Relaxed structures from a DFT study of the Σ43 (761)[-111] symmetric tilt grain boundary in fcc Rh

They can include metastable forms and reference structures, such as a clean host or a free molecule. Learned potentials proposed many of the starting structures, and made any amorphous part.

One form of the boundary (Rh116), relaxed in r2SCAN:
116
Lattice="6.5829 0 0 2.1943 10.1745 0 0 0 24.2525" pbc="T T T"
Rh 4.369 8.633 0.01
Rh 0 0 0.339
Rh 4.408 1.541 0.668
Rh 2.208 3.077 0.857
Rh 6.586 4.605 0.977
Rh 4.373 6.155 1.089
Rh 2.184 7.716 1.25
Rh 6.573 9.236 1.436
Rh 2.221 0.629 1.897
Rh 6.594 2.129 2.106
Rh 4.396 3.666 2.266
Rh 2.185 5.204 2.372
Rh 6.571 6.752 2.466
Rh 4.355 8.303 2.628
Rh 2.21 9.863 3.07
Rh 4.419 1.23 3.398
Rh 2.199 2.741 3.553
Rh 6.578 4.247 3.672
Rh 4.381 5.808 3.749
Rh 2.172 7.37 3.85
Rh 6.527 8.899 3.97
Rh 2.248 0.356 4.646
Rh 6.591 1.786 4.882
Rh 4.393 3.347 5.011
Rh 2.188 4.894 5.062
Rh 6.574 6.452 5.094
Rh 4.372 8.012 5.167
Rh 4.425 1.076 6.402
Rh 2.205 2.452 6.402
Rh 6.599 4.047 6.402
Rh 4.387 5.625 6.402
Rh 2.193 7.181 6.402
Rh 6.761 8.754 6.402
Rh 2.61 9.79 6.402
Rh 4.372 8.012 7.637
Rh 2.188 4.894 7.743
Rh 6.574 6.452 7.71
Rh 4.393 3.347 7.793
Rh 6.591 1.786 7.922
Rh 2.248 0.356 8.158
Rh 6.527 8.899 8.834
Rh 2.172 7.37 8.955
Rh 6.578 4.247 9.133
Rh 4.381 5.808 9.055
Rh 2.199 2.741 9.252
Rh 4.419 1.23 9.406
Rh 2.21 9.863 9.735
Rh 4.355 8.303 10.177
Rh 6.571 6.752 10.339
Rh 2.185 5.204 10.433
Rh 4.396 3.666 10.538
Rh 6.594 2.129 10.699
Rh 2.221 0.629 10.908
Rh 6.573 9.236 11.368
Rh 2.184 7.716 11.554
Rh 4.373 6.155 11.715
Rh 6.586 4.605 11.828
Rh 2.208 3.077 11.947
Rh 4.408 1.541 12.136
Rh 0 0 12.465
Rh 4.369 8.633 12.795
Rh 6.569 7.097 12.984
Rh 2.191 5.569 13.103
Rh 4.404 4.02 13.216
Rh 6.593 2.458 13.376
Rh 2.204 0.939 13.563
Rh 6.556 9.546 14.023
Rh 2.183 8.045 14.232
Rh 4.381 6.509 14.393
Rh 6.592 4.971 14.498
Rh 2.206 3.422 14.592
Rh 4.422 1.872 14.754
Rh 6.567 0.312 15.196
Rh 4.358 8.945 15.525
Rh 6.578 7.434 15.679
Rh 2.2 5.928 15.798
Rh 4.396 4.366 15.875
Rh 6.605 2.805 15.976
Rh 2.251 1.276 16.097
Rh 6.529 9.819 16.773
Rh 2.186 8.388 17.009
Rh 4.384 6.827 17.138
Rh 2.203 3.722 17.22
Rh 6.589 5.28 17.188
Rh 4.405 2.163 17.294
Rh 6.167 0.385 18.529
Rh 2.016 1.42 18.529
Rh 6.584 2.994 18.529
Rh 4.39 4.55 18.529
Rh 2.178 6.128 18.529
Rh 6.572 7.723 18.529
Rh 4.352 9.098 18.529
Rh 4.405 2.163 19.763
Rh 2.203 3.722 19.837
Rh 6.589 5.28 19.869
Rh 4.384 6.827 19.919
Rh 2.186 8.388 20.049
Rh 6.529 9.819 20.284
Rh 2.251 1.276 20.96
Rh 6.605 2.805 21.081
Rh 4.396 4.366 21.182
Rh 2.2 5.928 21.259
Rh 6.578 7.434 21.378
Rh 4.358 8.945 21.532
Rh 6.567 0.312 21.861
Rh 4.422 1.872 22.303
Rh 2.206 3.422 22.465
Rh 6.592 4.971 22.559
Rh 4.381 6.509 22.664
Rh 2.183 8.045 22.825
Rh 6.556 9.546 23.034
Rh 2.204 0.939 23.494
Rh 6.593 2.458 23.681
Rh 4.404 4.02 23.841
Rh 2.191 5.569 23.954
Rh 6.569 7.097 24.074

One form of the boundary (Rh118), relaxed in r2SCAN:
118
Lattice="6.5829 0 0 2.1943 10.1745 0 0 0 24.5516" pbc="T T T"
Rh 6.514 9.492 0.058
Rh 2.275 0.944 0.833
Rh 6.639 2.474 0.959
Rh 4.416 4.011 1.076
Rh 2.183 5.535 1.161
Rh 6.547 7.087 1.239
Rh 4.334 8.59 1.37
Rh 0 0 1.809
Rh 4.443 1.585 2.248
Rh 2.23 3.088 2.379
Rh 6.594 4.639 2.457
Rh 4.361 6.164 2.542
Rh 2.138 7.7 2.659
Rh 6.502 9.231 2.785
Rh 2.263 0.683 3.56
Rh 6.642 2.204 3.668
Rh 4.415 3.733 3.78
Rh 2.181 5.25 3.864
Rh 6.537 6.806 3.934
Rh 4.31 8.325 4.034
Rh 8.678 9.844 4.266
Rh 4.492 1.365 5.02
Rh 2.241 2.835 5.118
Rh 6.592 4.391 5.177
Rh 4.353 5.919 5.241
Rh 2.126 7.452 5.313
Rh 6.459 8.999 5.391
Rh 2.383 0.546 6.5
Rh 6.68 2.079 6.494
Rh 4.426 3.544 6.536
Rh 2.184 5.058 6.58
Rh 6.528 6.623 6.613
Rh 4.274 8.157 6.647
Rh 2.096 9.715 6.726
Rh 4.566 1.297 7.947
Rh 2.26 2.742 7.947
Rh 6.593 4.288 7.947
Rh 4.349 5.818 7.947
Rh 2.117 7.353 7.947
Rh 6.428 8.921 7.947
Rh 4.274 8.157 9.247
Rh 2.096 9.715 9.167
Rh 2.184 5.058 9.314
Rh 6.528 6.623 9.281
Rh 2.383 0.546 9.394
Rh 6.68 2.079 9.4
Rh 4.426 3.544 9.357
Rh 6.459 8.999 10.502
Rh 2.126 7.452 10.58
Rh 6.592 4.391 10.716
Rh 4.353 5.919 10.652
Rh 2.241 2.835 10.776
Rh 4.492 1.365 10.873
Rh 8.678 9.844 11.627
Rh 4.31 8.325 11.859
Rh 2.181 5.25 12.03
Rh 6.537 6.806 11.959
Rh 4.415 3.733 12.114
Rh 6.642 2.204 12.225
Rh 2.263 0.683 12.333
Rh 6.502 9.231 13.109
Rh 2.138 7.7 13.235
Rh 6.594 4.639 13.437
Rh 4.361 6.164 13.352
Rh 2.23 3.088 13.515
Rh 4.443 1.585 13.646
Rh 0 0 14.085
Rh 4.334 8.59 14.524
Rh 2.183 5.535 14.732
Rh 6.547 7.087 14.655
Rh 4.416 4.011 14.817
Rh 6.639 2.474 14.935
Rh 2.275 0.944 15.061
Rh 6.514 9.492 15.836
Rh 2.135 7.97 15.944
Rh 6.596 4.925 16.14
Rh 4.362 6.442 16.056
Rh 2.24 3.369 16.21
Rh 4.467 1.849 16.31
Rh 0.099 0.33 16.542
Rh 4.285 8.81 17.296
Rh 6.537 7.34 17.393
Rh 4.424 4.256 17.517
Rh 2.185 5.783 17.453
Rh 6.651 2.722 17.589
Rh 2.318 1.176 17.667
Rh 4.351 6.63 18.812
Rh 2.097 8.095 18.77
Rh 6.394 9.629 18.776
Rh 4.503 2.018 18.923
Rh 2.249 3.552 18.888
Rh 6.593 5.116 18.855
Rh 0.099 0.459 19.002
Rh 2.349 1.253 20.223
Rh 6.66 2.821 20.223
Rh 4.428 4.356 20.223
Rh 2.184 5.886 20.223
Rh 6.517 7.433 20.223
Rh 4.211 8.877 20.223
Rh 0.099 0.459 21.443
Rh 4.503 2.018 21.522
Rh 2.249 3.552 21.557
Rh 6.593 5.116 21.59
Rh 4.351 6.63 21.633
Rh 2.097 8.095 21.676
Rh 6.394 9.629 21.67
Rh 2.318 1.176 22.778
Rh 6.651 2.722 22.856
Rh 4.424 4.256 22.928
Rh 2.185 5.783 22.992
Rh 6.537 7.34 23.052
Rh 4.285 8.81 23.149
Rh 0.099 0.33 23.903
Rh 4.467 1.849 24.135
Rh 2.24 3.369 24.235
Rh 6.596 4.925 24.306
Rh 4.362 6.442 24.389
Rh 2.135 7.97 24.501

One form of the boundary (Rh116), relaxed in r2SCAN:
116
Lattice="6.5829 0 0 2.1943 10.1745 0 0 0 24.2202" pbc="T T T"
Rh 6.724 5.984 0.426
Rh 4.519 7.545 0.434
Rh 2.237 9.056 0.448
Rh 4.365 0.428 0.463
Rh 2.111 1.971 0.471
Rh 6.399 3.457 0.486
Rh 4.169 5.033 0.502
Rh 6.532 1.169 1.814
Rh 4.268 2.765 1.842
Rh 1.976 4.233 1.848
Rh 2.369 6.744 1.76
Rh 6.651 8.252 1.797
Rh 4.405 9.797 1.802
Rh 4.373 0.378 3.143
Rh 2.127 1.922 3.147
Rh 6.801 5.941 3.096
Rh 4.509 7.409 3.103
Rh 2.245 9.006 3.13
Rh 6.409 3.43 3.184
Rh 4.608 5.142 4.442
Rh 6.54 1.119 4.496
Rh 4.258 2.629 4.511
Rh 2.053 4.191 4.518
Rh 2.378 6.717 4.458
Rh 6.666 8.204 4.474
Rh 4.412 9.746 4.481
Rh 4.378 0.327 5.835
Rh 2.121 1.877 5.837
Rh 6.81 5.924 5.816
Rh 4.502 7.407 5.812
Rh 2.249 8.982 5.828
Rh 6.409 3.395 5.851
Rh 6.543 1.101 7.181
Rh 4.26 2.602 7.19
Rh 2.041 4.172 7.187
Rh 4.597 5.132 7.171
Rh 2.367 6.707 7.174
Rh 6.666 8.192 7.174
Rh 4.412 9.73 7.178
Rh 4.377 0.316 8.527
Rh 2.122 1.881 8.527
Rh 6.411 3.384 8.527
Rh 6.813 5.916 8.527
Rh 4.509 7.409 8.527
Rh 2.253 8.976 8.527
Rh 6.543 1.101 9.873
Rh 4.26 2.602 9.864
Rh 2.041 4.172 9.867
Rh 4.597 5.132 9.883
Rh 2.367 6.707 9.88
Rh 6.666 8.192 9.88
Rh 4.412 9.73 9.876
Rh 4.378 0.327 11.22
Rh 2.121 1.877 11.218
Rh 6.409 3.395 11.203
Rh 6.81 5.924 11.238
Rh 4.502 7.407 11.242
Rh 2.249 8.982 11.226
Rh 4.258 2.629 12.544
Rh 2.053 4.191 12.536
Rh 6.54 1.119 12.558
Rh 4.608 5.142 12.612
Rh 2.378 6.717 12.596
Rh 6.666 8.204 12.581
Rh 4.412 9.746 12.573
Rh 4.373 0.378 13.912
Rh 2.127 1.922 13.908
Rh 6.409 3.43 13.87
Rh 2.245 9.006 13.924
Rh 6.801 5.941 13.958
Rh 4.509 7.409 13.952
Rh 6.532 1.169 15.24
Rh 4.268 2.765 15.213
Rh 1.976 4.233 15.207
Rh 2.369 6.744 15.294
Rh 6.651 8.252 15.257
Rh 4.405 9.797 15.253
Rh 4.365 0.428 16.591
Rh 2.111 1.971 16.584
Rh 6.399 3.457 16.568
Rh 4.169 5.033 16.552
Rh 6.724 5.984 16.629
Rh 4.519 7.545 16.621
Rh 2.237 9.056 16.606
Rh 6.528 1.192 17.938
Rh 4.275 2.768 17.923
Rh 1.968 4.251 17.926
Rh 6.656 8.297 17.947
Rh 4.399 9.848 17.945
Rh 2.368 6.779 17.962
Rh 4.365 0.445 19.288
Rh 2.111 1.982 19.284
Rh 6.41 3.468 19.285
Rh 4.18 5.042 19.281
Rh 6.736 6.002 19.298
Rh 4.517 7.572 19.3
Rh 2.234 9.074 19.291
Rh 6.525 1.199 20.637
Rh 4.268 2.765 20.637
Rh 1.964 4.258 20.637
Rh 2.366 6.791 20.637
Rh 6.655 8.293 20.637
Rh 4.4 9.858 20.637
Rh 4.365 0.445 21.986
Rh 2.111 1.982 21.991
Rh 6.41 3.468 21.99
Rh 4.18 5.042 21.993
Rh 6.736 6.002 21.977
Rh 4.517 7.572 21.974
Rh 2.234 9.074 21.983
Rh 6.528 1.192 23.336
Rh 1.968 4.251 23.348
Rh 2.368 6.779 23.313
Rh 6.656 8.297 23.328
Rh 4.399 9.848 23.33
Rh 4.275 2.768 23.352

One form of the boundary (Rh114), relaxed in r2SCAN:
114
Lattice="6.5829 0 0 2.1943 10.1745 0 0 0 23.8955" pbc="T T T"
Rh 6.586 6.945 0.051
Rh 4.397 8.482 0.231
Rh 2.204 10.018 0.574
Rh 4.389 1.35 0.87
Rh 2.19 2.879 1.049
Rh 6.579 4.418 1.182
Rh 4.386 5.977 1.275
Rh 2.178 7.542 1.427
Rh 6.596 9.075 1.808
Rh 2.206 0.434 2.095
Rh 6.578 1.945 2.324
Rh 4.38 3.447 2.47
Rh 2.195 5.011 2.549
Rh 6.58 6.588 2.647
Rh 4.354 8.123 2.771
Rh 2.222 9.708 3.329
Rh 4.381 0.975 3.637
Rh 2.187 2.517 3.798
Rh 6.584 4.083 3.858
Rh 4.397 5.65 3.89
Rh 2.213 7.207 3.962
Rh 2.231 0.264 5.191
Rh 6.569 1.593 5.191
Rh 4.405 3.222 5.191
Rh 2.209 4.806 5.191
Rh 6.62 6.372 5.191
Rh 4.641 7.958 5.191
Rh 7.069 9.007 5.191
Rh 2.213 7.207 6.421
Rh 6.584 4.083 6.525
Rh 4.397 5.65 6.493
Rh 2.187 2.517 6.585
Rh 4.381 0.975 6.745
Rh 2.222 9.708 7.054
Rh 4.354 8.123 7.612
Rh 6.58 6.588 7.736
Rh 2.195 5.011 7.834
Rh 4.38 3.447 7.913
Rh 6.578 1.945 8.059
Rh 2.206 0.434 8.288
Rh 6.596 9.075 8.575
Rh 2.178 7.542 8.956
Rh 4.386 5.977 9.108
Rh 6.579 4.418 9.201
Rh 2.19 2.879 9.334
Rh 4.389 1.35 9.513
Rh 2.204 10.018 9.809
Rh 4.397 8.482 10.152
Rh 6.586 6.945 10.332
Rh 2.19 5.382 10.477
Rh 4.386 3.831 10.593
Rh 6.581 2.297 10.747
Rh 2.19 0.761 11.032
Rh 6.587 9.413 11.299
Rh 2.196 7.878 11.584
Rh 4.391 6.343 11.738
Rh 6.587 4.793 11.854
Rh 2.192 3.229 11.999
Rh 4.38 1.693 12.178
Rh 6.573 0.156 12.521
Rh 4.389 8.824 12.818
Rh 6.588 7.296 12.997
Rh 2.198 5.756 13.129
Rh 4.391 4.197 13.223
Rh 6.599 2.632 13.375
Rh 2.181 1.099 13.756
Rh 6.571 9.741 14.043
Rh 2.2 8.229 14.272
Rh 4.397 6.728 14.418
Rh 6.582 5.163 14.497
Rh 2.197 3.586 14.594
Rh 4.423 2.051 14.718
Rh 6.555 0.467 15.277
Rh 4.396 9.2 15.585
Rh 6.591 7.657 15.746
Rh 4.38 4.524 15.838
Rh 2.193 6.092 15.806
Rh 6.564 2.967 15.909
Rh 1.708 1.167 17.139
Rh 4.136 2.217 17.139
Rh 2.157 3.802 17.139
Rh 6.569 5.368 17.139
Rh 4.372 6.952 17.139
Rh 2.209 8.582 17.139
Rh 6.547 9.911 17.139
Rh 6.564 2.967 18.369
Rh 4.38 4.524 18.44
Rh 2.193 6.092 18.473
Rh 6.591 7.657 18.533
Rh 4.396 9.2 18.693
Rh 6.555 0.467 19.001
Rh 4.423 2.051 19.56
Rh 2.197 3.586 19.684
Rh 6.582 5.163 19.782
Rh 4.397 6.728 19.86
Rh 2.2 8.229 20.007
Rh 6.571 9.741 20.235
Rh 2.181 1.099 20.522
Rh 6.599 2.632 20.903
Rh 4.391 4.197 21.055
Rh 2.198 5.756 21.149
Rh 6.588 7.296 21.282
Rh 4.389 8.824 21.46
Rh 6.573 0.156 21.757
Rh 4.38 1.693 22.1
Rh 2.192 3.229 22.279
Rh 6.587 4.793 22.424
Rh 4.391 6.343 22.54
Rh 2.196 7.878 22.695
Rh 6.587 9.413 22.98
Rh 2.19 0.761 23.247
Rh 6.581 2.297 23.531
Rh 4.386 3.831 23.686
Rh 2.19 5.382 23.802

One form of the boundary (Rh226), relaxed in r2SCAN:
226
Lattice="13.1657 0 0 -4.3886 10.1745 0 0 0 23.7193" pbc="T T T"
Rh 0.017 6.955 0.046
Rh 6.582 6.939 0.051
Rh -2.182 8.49 0.216
Rh 4.413 8.479 0.335
Rh 2.204 10.011 0.564
Rh 8.789 10.013 0.579
Rh 4.381 1.359 0.813
Rh 10.969 1.337 0.867
Rh 2.182 2.875 1.029
Rh 8.765 2.86 1.042
Rh -0.013 4.416 1.163
Rh 6.574 4.413 1.165
Rh -2.196 5.977 1.257
Rh 4.385 6.003 1.3
Rh 8.762 7.526 1.409
Rh 2.207 7.56 1.45
Rh 0.016 9.085 1.795
Rh 6.615 9.073 1.836
Rh 2.2 0.432 2.073
Rh 8.788 0.406 2.087
Rh -0.021 1.933 2.315
Rh 6.578 1.926 2.298
Rh 4.381 3.448 2.437
Rh 10.948 3.422 2.455
Rh 2.19 5.013 2.519
Rh 8.772 4.999 2.524
Rh -0.005 6.596 2.617
Rh 6.573 6.576 2.637
Rh -2.239 8.129 2.74
Rh 4.479 8.171 3.107
Rh 2.236 9.684 3.325
Rh 8.803 9.717 3.386
Rh 4.386 0.963 3.589
Rh 10.944 0.946 3.675
Rh 2.188 2.517 3.753
Rh 8.757 2.472 3.785
Rh -0.01 4.085 3.818
Rh 6.577 4.065 3.824
Rh -2.201 5.645 3.848
Rh 4.39 5.647 3.877
Rh 2.213 7.181 3.941
Rh 8.775 7.211 3.93
Rh 2.223 0.264 5.144
Rh -0.004 1.634 5.144
Rh 6.578 1.574 5.144
Rh 4.402 3.203 5.144
Rh 10.95 3.242 5.144
Rh 2.209 4.79 5.144
Rh 8.769 4.8 5.144
Rh 0.027 6.364 5.144
Rh 6.561 6.355 5.144
Rh -1.953 7.943 5.144
Rh 6.867 8.922 5.144
Rh 0.453 8.995 5.144
Rh 4.386 10.159 5.144
Rh 2.213 7.181 6.347
Rh -2.201 5.645 6.44
Rh 4.39 5.647 6.411
Rh 8.775 7.211 6.358
Rh 2.188 2.517 6.535
Rh 8.757 2.472 6.503
Rh -0.01 4.085 6.471
Rh 6.577 4.065 6.464
Rh 10.944 0.946 6.614
Rh 4.386 0.963 6.699
Rh 8.803 9.717 6.902
Rh 2.236 9.684 6.963
Rh 4.479 8.171 7.181
Rh -2.239 8.129 7.548
Rh -0.005 6.596 7.671
Rh 6.573 6.576 7.652
Rh 10.948 3.422 7.833
Rh 2.19 5.013 7.769
Rh 8.772 4.999 7.764
Rh 4.381 3.448 7.851
Rh -0.021 1.933 7.973
Rh 6.578 1.926 7.99
Rh 2.2 0.432 8.215
Rh 8.788 0.406 8.201
Rh 0.016 9.085 8.493
Rh 6.615 9.073 8.452
Rh 2.207 7.56 8.838
Rh 8.762 7.526 8.879
Rh -2.196 5.977 9.032
Rh 4.385 6.003 8.988
Rh -0.013 4.416 9.125
Rh 6.574 4.413 9.123
Rh 8.765 2.86 9.247
Rh 2.182 2.875 9.259
Rh 10.969 1.337 9.421
Rh 4.381 1.359 9.475
Rh 2.204 10.011 9.724
Rh 8.789 10.013 9.709
Rh 4.413 8.479 9.953
Rh -2.182 8.49 10.072
Rh 6.582 6.939 10.237
Rh 0.017 6.955 10.243
Rh 2.197 5.39 10.381
Rh 8.769 5.376 10.392
Rh 4.382 3.836 10.518
Rh 10.954 3.823 10.504
Rh -0.004 2.294 10.658
Rh 6.57 2.29 10.675
Rh 8.774 0.751 10.924
Rh 2.184 0.763 10.971
Rh 0.004 9.423 11.224
Rh 6.593 9.411 11.176
Rh 2.207 7.885 11.473
Rh 8.781 7.88 11.49
Rh 4.395 6.339 11.63
Rh -2.177 6.351 11.644
Rh 0.008 4.799 11.756
Rh 6.58 4.784 11.767
Rh 2.195 3.236 11.911
Rh 8.76 3.219 11.905
Rh 10.959 1.685 12.076
Rh 4.364 1.695 12.195
Rh -0.012 0.162 12.439
Rh 6.573 0.163 12.424
Rh -2.191 8.838 12.727
Rh 4.396 8.816 12.673
Rh 0.012 7.314 12.901
Rh 6.595 7.299 12.888
Rh 2.203 5.761 13.024
Rh 8.79 5.758 13.023
Rh 10.973 4.198 13.116
Rh 4.393 4.171 13.16
Rh 0.015 2.648 13.269
Rh 6.57 2.615 13.31
Rh 2.163 1.102 13.696
Rh 8.761 1.09 13.655
Rh 6.577 9.743 13.932
Rh -0.011 9.768 13.947
Rh 2.199 8.248 14.158
Rh 8.798 8.241 14.175
Rh 4.396 6.726 14.296
Rh -2.171 6.752 14.314
Rh 0.005 5.176 14.384
Rh 6.587 5.161 14.379
Rh 2.204 3.599 14.496
Rh 8.782 3.578 14.477
Rh 11.016 2.046 14.6
Rh 4.299 2.004 14.967
Rh -0.026 0.458 15.246
Rh 6.541 0.491 15.185
Rh 4.391 9.212 15.448
Rh -2.166 9.229 15.534
Rh 0.02 7.702 15.645
Rh 6.589 7.658 15.612
Rh 4.387 4.527 15.737
Rh 10.979 4.529 15.708
Rh 2.201 6.11 15.684
Rh 8.787 6.09 15.677
Rh 0.002 2.963 15.79
Rh 6.564 2.993 15.801
Rh 4.391 0.015 17.004
Rh 8.324 1.179 17.004
Rh 1.91 1.252 17.004
Rh 10.73 2.232 17.004
Rh 2.216 3.82 17.004
Rh 8.75 3.811 17.004
Rh 0.008 5.375 17.004
Rh 6.568 5.384 17.004
Rh -2.173 6.933 17.004
Rh 4.375 6.972 17.004
Rh 8.781 8.541 17.004
Rh 2.199 8.6 17.004
Rh 6.554 9.911 17.004
Rh 0.002 2.963 18.218
Rh 6.564 2.993 18.207
Rh 4.387 4.527 18.271
Rh 10.979 4.529 18.299
Rh 2.201 6.11 18.323
Rh 8.787 6.09 18.33
Rh 0.02 7.702 18.363
Rh 6.589 7.658 18.395
Rh -2.166 9.229 18.473
Rh 4.391 9.212 18.559
Rh -0.026 0.458 18.761
Rh 6.541 0.491 18.823
Rh 4.299 2.004 19.041
Rh 11.016 2.046 19.407
Rh 2.204 3.599 19.511
Rh 8.782 3.578 19.531
Rh 0.005 5.176 19.623
Rh 6.587 5.161 19.629
Rh 4.396 6.726 19.711
Rh -2.171 6.752 19.693
Rh 2.199 8.248 19.849
Rh 8.798 8.241 19.832
Rh 6.577 9.743 20.075
Rh -0.011 9.768 20.061
Rh 2.163 1.102 20.312
Rh 8.761 1.09 20.353
Rh 0.015 2.648 20.739
Rh 6.57 2.615 20.698
Rh 4.393 4.171 20.848
Rh 10.973 4.198 20.891
Rh 2.203 5.761 20.983
Rh 8.79 5.758 20.984
Rh 0.012 7.314 21.106
Rh 6.595 7.299 21.119
Rh -2.191 8.838 21.281
Rh 4.396 8.816 21.335
Rh -0.012 0.162 21.568
Rh 6.573 0.163 21.584
Rh 4.364 1.695 21.813
Rh 10.959 1.685 21.932
Rh 2.195 3.236 22.097
Rh 8.76 3.219 22.102
Rh 6.58 4.784 22.24
Rh 0.008 4.799 22.252
Rh 4.395 6.339 22.378
Rh -2.177 6.351 22.364
Rh 2.207 7.885 22.535
Rh 8.781 7.88 22.517
Rh 0.004 9.423 22.784
Rh 6.593 9.411 22.831
Rh 2.184 0.763 23.036
Rh 8.774 0.751 23.084
Rh -0.004 2.294 23.35
Rh 6.57 2.29 23.332
Rh 4.382 3.836 23.489
Rh 10.954 3.823 23.503
Rh 2.197 5.39 23.627
Rh 8.769 5.376 23.615

One form of the boundary (Rh112), relaxed in r2SCAN:
112
Lattice="6.5829 0 0 2.1943 10.1745 0 0 0 23.5374" pbc="T T T"
Rh 4.387 6.005 0.069
Rh 2.211 7.55 0.224
Rh 6.614 9.083 0.605
Rh 2.196 0.404 0.851
Rh 6.562 1.914 1.076
Rh 4.367 3.426 1.205
Rh 2.186 5.002 1.281
Rh 6.574 6.586 1.395
Rh 4.476 8.177 1.884
Rh 2.226 9.687 2.161
Rh 4.367 0.937 2.41
Rh 2.176 2.474 2.525
Rh 6.566 4.067 2.57
Rh 4.373 5.644 2.622
Rh 2.196 7.184 2.7
Rh 6.582 1.61 3.883
Rh 4.366 3.225 3.883
Rh 2.187 4.78 3.883
Rh 6.554 6.346 3.883
Rh 6.809 8.906 3.883
Rh 4.39 10.169 3.883
Rh 4.373 5.644 5.144
Rh 2.196 7.184 5.067
Rh 2.176 2.474 5.241
Rh 6.566 4.067 5.197
Rh 4.367 0.937 5.357
Rh 2.226 9.687 5.605
Rh 4.476 8.177 5.883
Rh 6.574 6.586 6.371
Rh 2.186 5.002 6.486
Rh 4.367 3.426 6.562
Rh 6.562 1.914 6.691
Rh 2.196 0.404 6.915
Rh 6.614 9.083 7.162
Rh 2.211 7.55 7.543
Rh 4.387 6.005 7.697
Rh 6.565 4.413 7.833
Rh 2.174 2.857 7.959
Rh 4.377 1.348 8.172
Rh 2.205 10.008 8.412
Rh 4.415 8.484 8.652
Rh 6.598 6.949 8.932
Rh 2.194 5.385 9.081
Rh 4.367 3.828 9.217
Rh 6.567 2.289 9.373
Rh 2.186 0.754 9.646
Rh 6.591 9.421 9.889
Rh 2.21 7.886 10.162
Rh 4.41 6.346 10.319
Rh 6.583 4.789 10.454
Rh 2.179 3.225 10.604
Rh 4.362 1.69 10.883
Rh 6.572 0.167 11.123
Rh 4.401 8.826 11.363
Rh 6.604 7.317 11.577
Rh 2.212 5.761 11.702
Rh 4.39 4.169 11.838
Rh 6.566 2.625 11.992
Rh 2.163 1.091 12.373
Rh 6.581 9.77 12.62
Rh 2.215 8.26 12.845
Rh 6.591 5.172 13.05
Rh 4.41 6.748 12.974
Rh 2.203 3.589 13.164
Rh 4.301 1.998 13.652
Rh 6.551 0.488 13.93
Rh 4.41 9.238 14.178
Rh 2.212 6.107 14.339
Rh 6.601 7.7 14.294
Rh 4.404 4.53 14.391
Rh 6.581 2.991 14.468
Rh 4.387 0.006 15.652
Rh 1.969 1.269 15.652
Rh 2.223 3.829 15.652
Rh 6.59 5.394 15.652
Rh 4.411 6.949 15.652
Rh 2.195 8.564 15.652
Rh 6.581 2.991 16.836
Rh 4.404 4.53 16.913
Rh 2.212 6.107 16.965
Rh 6.601 7.7 17.01
Rh 4.41 9.238 17.126
Rh 6.551 0.488 17.374
Rh 4.301 1.998 17.652
Rh 2.203 3.589 18.14
Rh 6.591 5.172 18.254
Rh 4.41 6.748 18.33
Rh 2.215 8.26 18.459
Rh 6.581 9.77 18.684
Rh 2.163 1.091 18.931
Rh 6.566 2.625 19.312
Rh 4.39 4.169 19.466
Rh 2.212 5.761 19.602
Rh 6.604 7.317 19.727
Rh 4.401 8.826 19.941
Rh 6.572 0.167 20.181
Rh 4.362 1.69 20.421
Rh 2.179 3.225 20.7
Rh 6.583 4.789 20.85
Rh 4.41 6.346 20.985
Rh 2.21 7.886 21.142
Rh 6.591 9.421 21.415
Rh 2.186 0.754 21.658
Rh 6.567 2.289 21.931
Rh 4.367 3.828 22.087
Rh 2.194 5.385 22.223
Rh 6.598 6.949 22.372
Rh 4.415 8.484 22.652
Rh 2.205 10.008 22.892
Rh 4.377 1.348 23.132
Rh 2.174 2.857 23.345
Rh 6.565 4.413 23.471
